Relaxed structures: Pmc21 AlGaN2(100) [wurtzite (11-20)] on Cmc21 Ca3Ti2O7(110)

2 cells of AlGaN2(100) on 1 of Ca3Ti2O7(110), with [010] along [001]; the film is strained by +0.0% and −1.0% in the plane and +0.4% along its normal. The learned potential PET-MAD placed the film on the substrate, for up to three pairs of terminations. DFT then relaxed up to 6 Å on each side of the interface, with the rest of the substrate held and the rest of the film rigid, and the same atoms of each slab alone.

The strained slab of Pmc21 AlGaN2(100) [wurtzite (11-20)] alone (24 Al, 24 Ga and 48 N atoms), relaxed in r2SCAN+rVV10:
96
Lattice="5.4357 0 0 0 10.0736 0 0 0 30.72" pbc="T T F"
N 2.2 0.354 6.695
N 0.43 2.873 6.696
N 2.2 5.391 6.695
N 0.43 7.91 6.696
Al 0.588 1.113 6.91
Al 2.042 3.631 6.91
Al 0.588 6.149 6.91
Al 2.042 8.668 6.91
Ga 3.133 1.007 8.232
Ga 4.933 3.525 8.233
Ga 3.133 6.043 8.232
Ga 4.933 8.562 8.233
N 4.977 0.437 8.286
N 3.088 2.956 8.287
N 4.977 5.474 8.286
N 3.089 7.992 8.287
N 2.192 0.383 9.854
Al 0.417 1.015 9.877
N 0.438 2.9 9.854
Al 2.213 3.534 9.877
N 2.192 5.419 9.854
Al 0.417 6.052 9.877
N 0.438 7.937 9.855
Al 2.213 8.571 9.877
N 4.974 0.445 11.438
Ga 3.118 1.018 11.43
N 3.091 2.967 11.44
Ga 4.948 3.533 11.432
N 4.973 5.482 11.438
Ga 3.117 6.055 11.43
N 3.091 8.004 11.439
Ga 4.948 8.569 11.432
N 2.186 0.388 13.009
Al 0.409 1.011 13.009
N 0.448 2.894 13.01
Al 2.216 3.539 13.01
N 2.186 5.425 13.009
Al 0.409 6.048 13.009
N 0.448 7.931 13.01
Al 2.216 8.576 13.01
N 4.971 0.44 14.586
Ga 3.115 1.019 14.586
N 3.083 2.972 14.587
Ga 4.944 3.527 14.587
N 4.971 5.477 14.586
Ga 3.115 6.056 14.586
N 3.083 8.009 14.587
Ga 4.944 8.564 14.587
N 2.186 0.388 16.162
Al 0.409 1.011 16.163
N 0.448 2.894 16.163
Al 2.216 3.539 16.163
N 2.186 5.425 16.162
Al 0.409 6.048 16.163
N 0.448 7.931 16.163
Al 2.216 8.576 16.163
N 4.971 0.44 17.739
Ga 3.115 1.019 17.739
N 3.083 2.972 17.74
Ga 4.944 3.527 17.74
N 4.971 5.477 17.739
Ga 3.115 6.056 17.739
N 3.083 8.009 17.74
Ga 4.944 8.564 17.74
N 2.179 0.383 19.311
Al 0.41 1.014 19.31
N 0.442 2.897 19.314
Al 2.211 3.537 19.311
N 2.179 5.42 19.311
Al 0.41 6.051 19.31
N 0.442 7.934 19.314
Al 2.211 8.574 19.311
N 4.983 0.451 20.891
Ga 3.12 1.017 20.866
N 3.072 2.97 20.892
Ga 4.934 3.535 20.866
N 4.983 5.488 20.891
Ga 3.12 6.054 20.866
N 3.072 8.007 20.892
Ga 4.934 8.572 20.866
N 2.182 0.377 22.469
Al 0.429 1.016 22.495
N 0.436 2.894 22.47
Al 2.191 3.535 22.496
N 2.182 5.414 22.469
Al 0.429 6.053 22.495
N 0.436 7.931 22.47
Al 2.191 8.572 22.496
Ga 3.286 1.135 23.831
Ga 4.768 3.653 23.832
Ga 3.286 6.172 23.831
Ga 4.768 8.69 23.832
N 4.981 0.423 24.014
N 3.072 2.942 24.014
N 4.981 5.459 24.014
N 3.072 7.979 24.014

The interface (24 Al, 24 Ca, 24 Ga, 48 N, 56 O and 16 Ti atoms), relaxed in r2SCAN+rVV10:
192
Lattice="5.4357 0 0 0 10.0736 0 0 0 53.76" pbc="T T F"
O 0.667 6.785 7.31
Ca 4.968 8.643 7.816
O 2.7 8.671 7.777
O 2.763 5.071 8.22
Ti 2.197 6.961 8.221
O 0.708 3.107 8.359
Ca 5.047 5.185 8.584
Ti 2.204 3.514 9.228
O 4.127 7.168 9.426
Ca 5.004 1.819 9.841
O 5.378 9.631 9.804
O 2.663 1.769 9.888
O 1.423 7.282 9.861
Ca 2.334 9.5 10.071
O 4.097 4.009 10.323
O 1.399 4.239 10.702
Ti 5.169 7.887 10.806
Ca 2.708 6.074 11.36
O 5.124 6.192 11.742
Ti 5.159 4.228 11.834
O 3.681 8.54 11.8
O 5.384 2.287 12.04
Ca 2.317 2.562 12.227
O 0.963 8.607 12.236
Ca 5.029 0.264 12.991
O 3.668 4.311 13.003
O 2.615 0.53 13.222
O 0.95 4.424 13.409
Ti 2.49 8.676 13.406
O 2.432 6.715 13.557
Ca 5.433 6.824 13.948
Ti 2.49 4.958 14.441
O 4.092 8.699 14.586
Ca 5.029 3.321 14.943
O 1.375 8.811 14.989
O 5.333 1.073 15.174
O 2.615 3.212 15.278
Ca 2.311 0.964 15.509
O 4.092 5.548 15.463
O 1.375 5.66 15.866
Ti 5.208 9.401 16.011
Ca 2.715 7.535 16.504
O 5.15 7.644 16.895
Ti 5.208 5.682 17.046
O 3.668 9.935 17.043
O 5.333 3.755 17.23
O 0.95 10.048 17.449
Ca 2.311 4.021 17.461
Ca 5.029 1.711 18.193
O 3.668 5.758 18.205
O 2.615 1.977 18.424
Ti 2.49 0.05 18.608
O 0.95 5.871 18.611
O 2.432 8.162 18.759
Ca 5.433 8.271 19.15
Ti 2.49 6.405 19.643
O 4.092 0.072 19.788
Ca 5.029 4.768 20.145
O 1.375 0.184 20.191
O 5.333 2.52 20.376
O 2.615 4.659 20.48
Ca 2.311 2.412 20.711
O 4.092 6.995 20.665
O 1.375 7.107 21.068
Ti 5.208 0.774 21.213
Ca 2.715 8.982 21.706
O 5.15 9.091 22.097
O 3.668 1.308 22.245
Ti 5.208 7.13 22.248
O 5.333 5.202 22.432
O 0.934 1.413 22.678
Ca 2.315 5.46 22.659
O 3.605 7.243 23.275
Ca 4.99 3.089 23.443
O 2.629 3.387 23.585
O 0.905 7.389 23.773
Ti 2.416 1.491 23.859
O 2.443 9.617 23.976
Ca 5.391 9.732 24.362
Ti 2.519 7.868 24.736
O 4.034 1.543 25.189
Ca 5.084 6.125 25.192
O 2.562 5.946 25.311
O 1.335 1.647 25.392
O 5.301 3.881 25.716
O 4.136 8.269 25.708
Ca 2.214 3.788 25.758
O 1.382 8.431 26.28
Ti 4.908 2.378 26.703
Ca 2.657 0.334 26.905
O 5.242 0.448 27.449
O 5.134 6.399 27.427
Ca 2.779 6.648 27.392
O 3.287 2.794 27.493
Ti 5.235 8.451 27.452
O 3.524 8.553 28.115
N 0.388 2.945 28.883
Ga 2.253 3.464 29.078
Ga 0.444 6.076 29.148
Ga 0.419 1.052 29.205
N 2.219 5.38 29.18
N 0.57 8.056 29.242
N 2.214 0.554 29.27
Ga 2.3 8.79 29.494
Al 4.998 3.534 30.546
N 4.891 0.376 30.723
Al 3.153 1.075 30.74
N 3.227 2.932 30.663
N 4.92 5.415 30.652
Al 3.134 6 30.698
N 3.254 7.881 30.839
Al 4.989 8.576 30.754
N 0.411 2.977 32.196
N 2.293 0.452 32.318
Ga 0.439 1.026 32.278
Ga 2.278 3.542 32.255
N 2.289 5.477 32.298
Ga 0.435 6.043 32.263
N 0.434 7.998 32.311
Ga 2.284 8.57 32.365
N 3.21 2.902 33.84
Al 4.989 3.529 33.819
N 4.949 5.41 33.843
N 4.945 0.386 33.856
Al 3.175 1.024 33.869
Al 3.177 6.038 33.86
N 3.227 7.919 33.896
Al 4.983 8.574 33.869
N 2.303 0.441 35.431
Ga 0.447 1.02 35.431
N 0.415 2.973 35.431
Ga 2.276 3.527 35.431
N 2.303 5.478 35.431
Ga 0.447 6.056 35.431
N 0.415 8.01 35.431
Ga 2.276 8.564 35.431
N 4.953 0.389 37.007
Al 3.177 1.011 37.007
N 3.216 2.894 37.008
Al 4.983 3.54 37.008
N 4.953 5.426 37.007
Al 3.177 6.048 37.007
N 3.216 7.931 37.008
Al 4.983 8.576 37.008
N 2.303 0.441 38.584
Ga 0.447 1.02 38.584
N 0.415 2.973 38.585
Ga 2.276 3.527 38.585
N 2.303 5.478 38.584
Ga 0.447 6.056 38.584
N 0.415 8.01 38.585
Ga 2.276 8.564 38.585
N 4.953 0.389 40.161
Al 3.177 1.011 40.161
N 3.216 2.894 40.162
Al 4.983 3.54 40.161
N 4.953 5.426 40.161
Al 3.177 6.048 40.161
N 3.216 7.931 40.162
Al 4.983 8.576 40.161
N 2.307 0.444 41.732
Ga 0.452 1.016 41.736
N 0.42 2.966 41.731
Ga 2.277 3.53 41.735
N 2.307 5.481 41.732
Ga 0.452 6.053 41.736
N 0.42 8.003 41.731
Ga 2.277 8.567 41.735
N 4.96 0.387 43.315
Al 3.185 1.018 43.289
N 3.204 2.904 43.314
Al 4.979 3.537 43.289
N 4.96 5.424 43.315
Al 3.185 6.055 43.289
N 3.204 7.941 43.314
Al 4.979 8.574 43.289
N 2.304 0.437 44.88
Ga 0.463 1.009 44.936
N 0.422 2.957 44.882
Ga 2.264 3.526 44.934
N 2.304 5.474 44.88
Ga 0.463 6.046 44.936
N 0.422 7.994 44.882
Ga 2.264 8.563 44.934
Al 3.354 1.112 46.246
Al 4.808 3.631 46.248
Al 3.354 6.148 46.246
Al 4.808 8.668 46.248
N 4.963 0.353 46.466
N 3.2 2.87 46.464
N 4.963 5.389 46.466
N 3.2 7.907 46.464

The strained slab of Pmc21 AlGaN2(100) [wurtzite (11-20)] alone (24 Al, 24 Ga and 48 N atoms), relaxed in r2SCAN+rVV10:
96
Lattice="5.4357 0 0 0 10.0736 0 0 0 30.72" pbc="T T F"
N 2.3 0.41 6.705
N 0.411 2.929 6.705
N 2.3 5.447 6.705
N 0.411 7.965 6.705
Ga 0.6 1.117 6.872
Ga 2.11 3.635 6.872
Ga 0.6 6.153 6.872
Ga 2.11 8.672 6.872
Al 3.185 1.002 8.22
Al 4.961 3.521 8.22
Al 3.185 6.039 8.22
Al 4.961 8.558 8.22
N 4.94 0.361 8.25
N 3.206 2.879 8.25
N 4.94 5.398 8.25
N 3.206 7.916 8.25
N 2.307 0.443 9.833
Ga 0.446 1.012 9.844
N 0.403 2.962 9.833
Ga 2.263 3.53 9.845
N 2.307 5.48 9.833
Ga 0.446 6.049 9.844
N 0.403 7.999 9.833
Ga 2.263 8.567 9.845
N 4.942 0.373 11.408
Al 3.171 1.006 11.405
N 3.204 2.888 11.408
Al 4.974 3.528 11.404
N 4.942 5.41 11.408
Al 3.171 6.043 11.405
N 3.204 7.925 11.408
Al 4.974 8.565 11.404
N 2.298 0.435 12.98
Ga 0.441 1.014 12.98
N 0.41 2.967 12.981
Ga 2.27 3.522 12.981
N 2.298 5.472 12.98
Ga 0.441 6.051 12.98
N 0.41 8.004 12.981
Ga 2.27 8.559 12.981
N 4.948 0.383 14.557
Al 3.171 1.006 14.557
N 3.21 2.889 14.558
Al 4.978 3.534 14.558
N 4.948 5.42 14.557
Al 3.171 6.042 14.557
N 3.21 7.925 14.558
Al 4.978 8.571 14.558
N 2.298 0.435 16.134
Ga 0.441 1.014 16.134
N 0.41 2.967 16.135
Ga 2.27 3.522 16.135
N 2.298 5.472 16.134
Ga 0.441 6.051 16.134
N 0.41 8.004 16.135
Ga 2.27 8.559 16.135
N 4.948 0.383 17.71
Al 3.171 1.006 17.711
N 3.21 2.889 17.711
Al 4.978 3.534 17.711
N 4.948 5.42 17.71
Al 3.171 6.042 17.711
N 3.21 7.925 17.711
Al 4.978 8.571 17.711
N 2.301 0.438 19.282
Ga 0.446 1.01 19.286
N 0.415 2.96 19.281
Ga 2.271 3.525 19.285
N 2.301 5.475 19.282
Ga 0.446 6.047 19.286
N 0.415 7.997 19.281
Ga 2.271 8.562 19.285
Al 3.179 1.012 20.838
Al 4.974 3.532 20.838
Al 3.179 6.049 20.838
Al 4.974 8.569 20.838
N 4.954 0.381 20.865
N 3.199 2.898 20.864
N 4.954 5.418 20.865
N 3.199 7.935 20.864
N 2.298 0.431 22.43
N 0.416 2.951 22.431
N 2.298 5.468 22.43
N 0.416 7.988 22.431
Ga 0.457 1.003 22.485
Ga 2.258 3.521 22.483
Ga 0.457 6.04 22.485
Ga 2.258 8.558 22.483
Al 3.348 1.106 23.796
Al 4.802 3.625 23.797
Al 3.348 6.143 23.796
Al 4.802 8.662 23.797
N 4.957 0.347 24.015
N 3.194 2.864 24.014
N 4.957 5.383 24.015
N 3.194 7.901 24.014
